Relaxed surfaces of BO2H (P212121)

Miller indices refer to the conventional cell with roughly a = 4.2 Å, b = 4.2 Å, c = 6.0 Å. A slab's termination, or an adsorbate's site, needn't be the most stable one. Unless it was free, the lattice is the bulk crystal's, which may come from another functional.

A (001) slab (8 B, 8 H and 16 O atoms), relaxed in r2SCAN+rVV10 with the first 10 atoms held:
32
Lattice="4.265 0 0 0 4.3729 0 0 0 24.4011" pbc="T T F"
O 2.799 2.28 10.231
O 0.666 2.093 11.299
B 3.501 2.528 11.578
O 3.53 3.937 11.829
H 1.294 2.009 12.069
H 0.839 4.195 12.333
O 2.868 1.75 12.572
B 2.897 0.341 12.823
O 1.466 4.279 13.102
O 3.599 0.094 14.17
O 3.39 4.247 5.986
H 0.092 4.293 6.054
B 2.795 4.314 7.177
O 1.464 4.241 7.351
O 3.587 0.101 8.375
B 0.828 4.028 8.641
O 0.726 2.622 8.952
H 2.981 0.181 9.168
H 3.456 2.369 9.483
O 1.38 0.437 9.693
B 1.362 1.842 9.946
B 0.771 4.028 14.455
O 0.752 2.623 14.708
H 2.942 0.183 14.918
H 3.417 2.368 15.233
O 1.406 0.436 15.449
B 1.304 1.842 15.76
O 2.811 2.288 16.026
O 0.668 2.055 17.05
B 3.602 2.128 17.224
H 2.04 2.107 18.347
O 3.008 2.06 18.415

A (101) slab (12 B, 12 H and 24 O atoms), relaxed in r2SCAN+rVV10 with the first 20 atoms held:
48
Lattice="4.265 0 0 0 7.218 0 0 0 23.1754" pbc="T T F"
O 1.466 2.58 9.599
B 1.368 5.817 9.627
B 3.501 0.306 10.069
O 3.599 3.543 10.097
O 0.666 7.039 10.246
H 2.971 4.206 10.497
B 0.764 3.502 10.612
O 1.397 4.764 10.596
H 1.294 0.382 10.779
O 2.868 0.626 11.29
O 0.735 2.848 11.885
H 3.427 3.092 12.396
O 3.53 5.929 12.579
B 2.897 7.191 12.563
H 0.839 6.486 12.679
O 2.799 3.654 12.929
B 1.368 3.168 13.106
O 1.466 7.149 13.078
B 3.501 4.875 13.548
O 3.599 0.894 13.576
O 0.438 4.237 6.435
O 1.696 6.203 6.365
O 0.24 1.925 6.539
H 1.8 7.061 6.787
H 3.943 1.223 6.879
B 4.043 3.149 6.938
B 0.959 5.31 7.074
O 2.988 3.286 7.819
O 0.682 5.494 8.429
H 3.4 5.786 8.842
O 3.518 1.352 9.098
B 2.899 2.634 9.069
H 0.837 1.947 9.167
O 2.778 6.314 9.418
O 0.645 4.378 13.758
H 2.969 1.527 14.008
B 0.767 0.841 14.106
O 1.385 2.122 14.077
H 1.267 4.907 14.333
O 2.814 5.198 14.747
O 0.855 0.188 15.356
B 3.091 5.383 16.101
B 1.911 0.325 16.237
H 1.81 2.252 16.296
H 3.933 3.632 16.389
O 2.372 1.549 16.636
O 2.57 6.455 16.74
O 3.829 4.489 16.81
